Relaxed surfaces of SiF7P (P1)

Miller indices refer to the conventional cell with roughly a = 5.4 Å, b = 5.4 Å, c = 4.5 Å, alpha = 90.0°, beta = 88.5°, gamma = 88.8°. A slab's termination, or an adsorbate's site, needn't be the most stable one. Unless it was free, the lattice is the bulk crystal's, which may come from another functional.

A (1-10) slab (21 F, 3 P and 3 Si atoms), relaxed in r2SCAN+rVV10 with the first 9 atoms held:
27
Lattice="4.5436 0 0 -0.1454 7.7059 0 0 0 23.8291" pbc="T T F"
F 0.385 0.884 10.635
F 2.733 2.948 10.763
Si 4.4 0.132 11.897
F 2.837 0.199 11.903
F 0.168 6.348 11.854
F 0.765 3.428 11.97
P 2.274 3.885 11.953
F 2.757 2.933 13.124
F 0.39 0.816 13.194
F 0.455 4.622 6.782
F 2.833 6.788 7.065
F 0.415 2.348 7.933
Si -0.067 3.831 8.017
F 2.912 3.842 7.994
F 0.832 7.174 8.242
P 2.348 7.605 8.319
F 0.433 4.483 9.343
F 2.784 6.545 9.416
F 2.705 6.665 14.449
F 0.37 4.669 14.494
P 2.31 7.704 15.579
F 0.789 7.294 15.683
F 0.365 2.466 15.786
Si 4.422 3.949 15.788
F 2.858 3.958 15.822
F 2.808 6.848 16.802
F 0.408 4.674 17.06

A (100) slab (21 F, 3 P and 3 Si atoms), relaxed in r2SCAN+rVV10 with the first 9 atoms held:
27
Lattice="4.5436 0 0 0.001 5.3469 0 0 0 28.5286" pbc="T T F"
F 3.046 4.339 12.3
P 2.563 2.838 12.458
F 1.054 3.174 12.768
F 0.678 0.541 13.745
F 3.022 2.661 13.962
Si 0.144 0.11 15.147
F 3.125 0.067 15.096
F 0.674 4.033 15.51
F 0.602 1.134 16.229
F 2.867 4.185 6.839
P 2.398 2.693 7.034
F 0.861 3.016 7.214
F 0.481 0.44 8.329
F 2.76 2.573 8.561
F 2.936 5.308 9.667
Si 4.499 5.327 9.729
F 0.469 3.885 10.034
F 0.437 0.971 10.827
F 3.212 4.488 17.749
P 2.727 2.989 17.935
F 1.216 3.333 18.229
F 0.856 0.705 19.257
F 3.185 2.831 19.433
F 3.331 0.236 20.653
Si 0.353 0.273 20.673
F 0.878 4.193 21.016
F 0.821 1.296 21.747

A (110) slab (21 F, 3 P and 3 Si atoms), relaxed in r2SCAN+rVV10 with the first 9 atoms held:
27
Lattice="4.5436 0 0 -0.1435 7.5506 0 0 0 23.6872" pbc="T T F"
F 0.385 6.3 10.712
F 0.533 1.308 10.825
F 2.981 0.006 11.42
Si -0.144 7.549 11.487
P 2.418 3.828 11.587
F 0.909 3.837 12.045
F 2.878 2.622 12.503
F 2.902 4.983 12.559
F 0.314 7.481 12.975
F 0.365 2.56 6.787
F 0.36 5.108 6.87
F 2.82 3.809 7.471
Si 4.382 3.809 7.566
P 2.41 0.068 7.73
F 0.894 0.085 8.161
F 2.715 6.418 8.648
F 2.887 1.234 8.682
F 0.298 3.762 9.048
F 0.527 2.452 14.603
F 0.526 5.002 14.689
F 2.973 3.709 15.271
Si -0.009 3.702 15.376
P 2.458 7.507 15.542
F 0.957 7.52 16.02
F 3.096 1.134 16.467
F 2.934 6.314 16.456
F 0.432 3.653 16.863

A (010) slab (21 F, 3 P and 3 Si atoms), relaxed in r2SCAN+rVV10 with the first 9 atoms held:
27
Lattice="4.5436 0 0 -0.1444 5.4412 0 0 0 28.1846" pbc="T T F"
F 2.878 1.132 12.206
P 2.418 2.632 12.413
F 0.909 2.315 12.743
F 0.385 4.997 13.545
F 2.902 2.759 13.917
F 2.837 5.383 14.934
Si 4.4 5.331 14.976
F 0.534 1.283 15.436
F 0.314 4.229 15.979
F 2.812 1.31 6.801
P 2.346 2.793 7.055
F 0.814 2.466 7.261
F 0.326 5.102 8.225
F 2.74 2.863 8.581
Si 4.485 0.041 9.648
F 2.922 0.072 9.586
F 0.459 1.459 10.04
F 0.268 4.419 10.681
F 2.919 0.997 17.55
P 2.457 2.496 17.773
F 0.948 2.173 18.094
F 0.44 4.857 18.929
F 2.944 2.619 19.267
Si -0.062 5.187 20.374
F 2.917 5.244 20.355
F 0.618 1.136 20.827
F 0.397 4.076 21.362

A (011) slab (28 F, 4 P and 4 Si atoms), relaxed in r2SCAN+rVV10 with the first 16 atoms held:
36
Lattice="5.4431 0 0 0.0118 7.016 0 0 0 26.9" pbc="T T F"
F 3.165 5.274 10.832
F 0.469 4.369 11.006
Si 0.122 2.942 11.537
P 2.888 6.508 11.773
F 4.4 6.937 11.959
F 4.186 2.961 12.269
F 1.236 2.455 12.512
F 2.774 5.677 13.119
F 0.149 4.905 13.781
F 3.274 1.2 14.292
F 0.578 0.294 14.467
Si 0.242 5.884 14.998
P 2.997 2.433 15.234
F 4.508 2.863 15.42
F 4.307 5.903 15.73
F 1.356 5.397 15.973
F 5.448 6.172 6.787
F 3.176 2.469 7.2
F 0.457 1.497 7.625
Si 0.02 0.061 8.059
P 2.825 3.62 8.215
F 4.312 4.08 8.496
F 4.033 0.092 8.687
F 1.055 6.507 9.087
F 2.669 2.715 9.501
F 0.028 1.963 10.321
F 2.876 1.606 16.577
F 0.236 0.803 17.282
F 3.423 4.161 17.797
F 0.718 3.188 18.023
Si 0.343 1.755 18.519
P 3.133 5.481 18.618
F 4.633 5.761 19.043
F 4.411 1.797 19.253
F 1.438 1.236 19.496
F 2.681 4.779 19.95

A (101) slab (21 F, 3 P and 3 Si atoms), relaxed in r2SCAN+rVV10 with the first 9 atoms held:
27
Lattice="5.3469 0 0 0.11 6.9962 0 0 0 23.5253" pbc="T T F"
F 5.413 5.083 10.393
F 3.174 1.719 10.851
F 0.541 2.715 11.173
Si 0.11 4.14 11.64
P 2.838 0.529 11.829
F 4.34 0.102 12.106
F 4.033 4.09 12.28
F 1.135 4.694 12.676
F 2.662 1.409 13.132
F 0.067 0.852 6.802
F 3.259 4.482 7.198
F 0.606 5.523 7.695
Si 0.134 6.961 8.085
P 2.878 3.359 8.232
F 4.359 2.902 8.56
F 4.015 6.919 8.625
F 0.971 0.557 9.171
F 2.697 4.293 9.493
F 0.057 2.259 13.962
F 3.319 5.839 14.435
F 0.666 6.889 14.75
Si 0.126 1.321 15.212
P 2.952 4.576 15.31
F 4.431 4.251 15.78
F 4.066 1.252 15.88
F 1.163 1.874 16.235
F 2.511 5.356 16.601

A (10-1) slab (21 F, 3 P and 3 Si atoms), relaxed in r2SCAN+rVV10 with the first 9 atoms held:
27
Lattice="5.3469 0 0 0.1116 7.1813 0 0 0 23.1233" pbc="T T F"
F 3.175 5.973 10.302
F 5.303 1.908 10.352
F 2.551 0.981 11.014
F 1.025 4.084 11.142
Si 5.347 2.967 11.502
P 2.839 6.723 11.647
F 3.923 3.587 11.666
F 4.34 6.919 12.117
F 0.431 2.253 12.821
F 3.145 3.1 6.734
F 5.3 6.121 6.855
F 1.016 1.064 7.621
F 2.613 5.212 7.637
Si 5.418 7.165 8.005
P 2.82 3.726 8.134
F 3.92 0.672 8.219
F 4.321 3.906 8.62
F 0.507 6.451 9.327
F 5.214 4.866 13.819
F 3.131 1.743 13.905
F 2.464 3.989 14.235
F 0.888 7.103 14.545
Si 5.344 5.9 14.979
P 2.556 2.644 15.06
F 3.923 6.419 15.371
F 3.939 2.964 15.759
F 0.645 5.21 16.221

A (01-1) slab (21 F, 3 P and 3 Si atoms), relaxed in r2SCAN+rVV10 with the first 9 atoms held:
27
Lattice="5.4431 0 0 -0.2294 7.0135 0 0 0 23.2407" pbc="T T F"
F 3.044 1.074 10.322
F 5.242 5.117 10.434
F 2.424 5.895 11.089
F 1.006 3.033 11.274
Si -0.108 4.074 11.597
P 2.767 0.344 11.692
F 3.957 3.355 11.734
F 4.279 0.23 12.145
F 0.24 4.829 12.919
F 2.942 3.936 6.749
F 5.255 1.04 6.913
F 2.506 1.811 7.672
F 0.854 6.001 7.728
Si 5.406 0.014 8.076
P 2.65 3.312 8.157
F 3.824 6.27 8.27
F 4.155 3.198 8.64
F 0.331 0.764 9.399
F 2.94 5.076 13.815
F 5.349 2.196 13.924
F 1.117 0.08 14.706
F 2.574 2.908 14.683
Si 0.02 1.129 15.056
F 4.091 0.403 15.239
P 2.631 4.406 15.202
F 4.119 4.35 15.728
F 0.388 1.837 16.397

A (210) slab (35 F, 5 P and 5 Si atoms), relaxed in r2SCAN+rVV10 with the first 15 atoms held:
45
Lattice="4.5436 0 0 -0.1425 11.8994 0 0 0 26.0727" pbc="T T F"
P 2.419 8.41 11.749
F 0.534 5.778 11.844
F 0.457 0.416 11.879
F 0.91 8.567 12.179
F 2.903 9.817 12.295
F 0.529 3.322 12.565
F 2.982 4.739 12.828
Si 0.001 4.754 12.894
F 2.879 7.565 13.006
P 2.563 1.266 14.193
F 0.458 5.171 14.324
F 0.535 10.534 14.288
F 1.054 1.423 14.623
F 3.046 2.673 14.739
F 0.53 8.077 15.01
P 2.254 10.89 6.84
F 0.353 8.246 6.929
F 0.716 11.068 7.151
F 2.854 0.4 7.37
F 0.341 5.768 7.529
F 2.808 7.184 7.863
Si 4.371 7.182 7.948
F 2.625 10.06 8.127
P 2.402 3.671 9.28
F 0.496 1.054 9.406
F 0.296 7.531 9.387
F 0.885 3.859 9.668
F 2.888 5.097 9.768
F 0.338 10.493 10.077
F 2.952 0.026 10.395
Si 4.514 0.021 10.458
F 2.838 2.87 10.562
F 2.986 9.495 15.249
Si 0.004 9.51 15.349
F 3.03 0.414 15.432
F 0.665 3.403 16.699
P 2.598 6.038 16.714
F 0.451 9.933 16.774
F 1.1 6.213 17.17
F 3.098 7.456 17.198
F 0.698 0.982 17.526
Si 0.161 2.418 17.805
F 3.141 2.368 17.76
F 3.079 5.214 17.968
F 0.619 2.914 19.207

A (111) slab (28 F, 4 P and 4 Si atoms), relaxed in r2SCAN+rVV10 with the first 15 atoms held:
36
Lattice="7.0161 0 0 2.9327 6.3528 0 0 0 25.9417" pbc="T T F"
F 0.978 0.587 10.656
F 5.955 5.141 11.442
F 5.588 0.58 11.469
F 7.218 3.148 11.53
F 2.915 4.8 11.589
Si 7.015 0.002 11.726
F 4.678 2.934 12.79
F 0.484 0.405 13.151
P 3.445 2.187 13.428
F 7.985 5.151 13.621
F 3.013 3.353 14.407
F 5.579 5.145 14.434
F 4.276 1.36 14.495
F 6.99 3.011 14.554
Si 7.006 4.566 14.691
F 0.451 0.114 6.753
F 3.791 2.302 7.522
P 9.234 5.741 7.524
F 5.933 0.58 8.491
F 1.449 2.332 8.481
F 3.124 4.943 8.542
F 2.851 0.191 8.558
Si 2.887 1.75 8.671
F 7.613 4.72 9.819
F 3.452 2.172 10.058
P 6.382 3.972 10.472
F 1.76 1.156 15.834
F 7.495 4.967 16.113
P 0.498 0.423 16.436
F 5.022 3.37 16.511
F 7.07 1.585 17.407
F 4.211 5.924 17.513
F 4.13 1.258 17.619
F 2.714 3.373 17.58
Si 4.167 2.816 17.699
F 4.798 3.259 19.05

A (1-11) slab (28 F, 4 P and 4 Si atoms), relaxed in r2SCAN+rVV10 with the first 14 atoms held:
36
Lattice="7.0173 0 0 -2.7646 6.4277 0 0 0 26.1848" pbc="T T F"
P 3.822 2.268 10.782
F -0.868 5.16 11.139
F 0.851 3.33 11.511
F 3.985 3.293 11.976
Si 0.177 4.585 12.15
F 1.254 5.668 12.459
F 6.044 1.415 12.72
F 1.204 0.612 13.117
F -0.566 4.186 13.465
P 6.764 0.424 13.712
F 2.075 3.316 14.069
F 3.794 1.486 14.441
F -0.09 1.449 14.906
Si 3.12 2.74 15.08
F 0.259 5.489 6.872
F 2.263 4.313 7.274
P 0.78 4.333 7.803
F 5.991 0.578 8.117
F -2.075 5.186 8.567
F 1.048 5.229 9.083
Si -0.006 0.026 9.158
F 1.075 1.114 9.451
F 3.114 3.248 9.775
F 5.285 2.443 10.202
F 3.506 6.082 10.483
F 4.202 3.821 15.382
F -0.693 5.978 15.663
F 1.461 5.165 16.184
F 2.378 2.352 16.397
P -0.049 4.877 16.585
F 5.019 1.494 17.097
F 3.999 6.054 17.287
F -0.035 5.722 17.916
Si 6.094 0.832 18.017
F 0.16 1.89 18.388
F 5.404 0.317 19.316

A (001) slab (21 F, 3 P and 3 Si atoms), relaxed in r2SCAN+rVV10 with the first 9 atoms held:
27
Lattice="5.3469 0 0 0.1108 5.442 0 0 0 26.9444" pbc="T T F"
F 3.174 3.089 11.402
P 2.838 2.819 12.919
F 2.662 4.334 13.338
F 5.303 0.029 13.411
F 4.34 2.674 13.406
Si 5.347 0.122 14.972
F 1.025 1.215 15.4
F 3.923 0.499 15.491
F 0.542 4.176 15.542
F 3.269 3.083 6.846
P 2.882 2.733 8.327
F 2.664 4.217 8.826
F 5.388 5.328 8.831
F 4.357 2.571 8.878
Si 0.113 5.44 10.386
F 1.039 1.09 10.793
F 3.939 0.39 10.936
F 0.545 4.062 10.982
F 3.249 3.184 16.091
P 2.618 3.104 17.53
F 2.487 4.663 17.764
F 5.15 0.287 17.961
F 3.984 2.936 18.326
Si 5.252 0.293 19.521
F 0.798 1.48 19.99
F 0.646 4.393 20.007
F 3.819 0.437 20.122

A (11-1) slab (28 F, 4 P and 4 Si atoms), relaxed in r2SCAN+rVV10 with the first 15 atoms held:
36
Lattice="7.0173 0 0 3.1204 6.4689 0 0 0 26.0822" pbc="T T F"
F 6.75 1.17 10.666
F 4.147 5.664 10.667
P 9.707 6.123 11.089
F 4.839 3.076 11.532
F 6.961 4.487 11.631
Si 5.884 3.748 12.482
F 1.791 1.049 12.683
F 6.558 2.638 13.347
F 5.141 4.77 13.399
F 3.969 1.068 13.578
F 2.675 3.043 13.577
P 2.512 1.528 14.001
F 7.782 4.949 14.443
F 9.904 6.36 14.543
Si 8.827 5.621 15.393
F 6.024 3.867 6.82
F 6.999 5.819 7.725
F 8.194 3.778 7.751
P 6.756 4.313 8.132
F 1.796 1.116 8.618
F 3.944 2.519 8.603
Si 2.879 1.814 9.494
F 8.984 5.642 9.784
F 3.579 0.745 10.398
F 2.191 2.869 10.425
F 4.867 2.945 15.654
F 4.953 0.146 16.335
F 2.499 4.524 16.27
F 5.472 5.099 16.424
F 6.928 3.277 16.767
P 5.391 3.618 16.97
F 0.466 0.519 17.446
F 2.683 1.812 17.381
Si 1.644 1.098 18.293
F 5.461 6.399 19.061
F 1.069 2.114 19.328
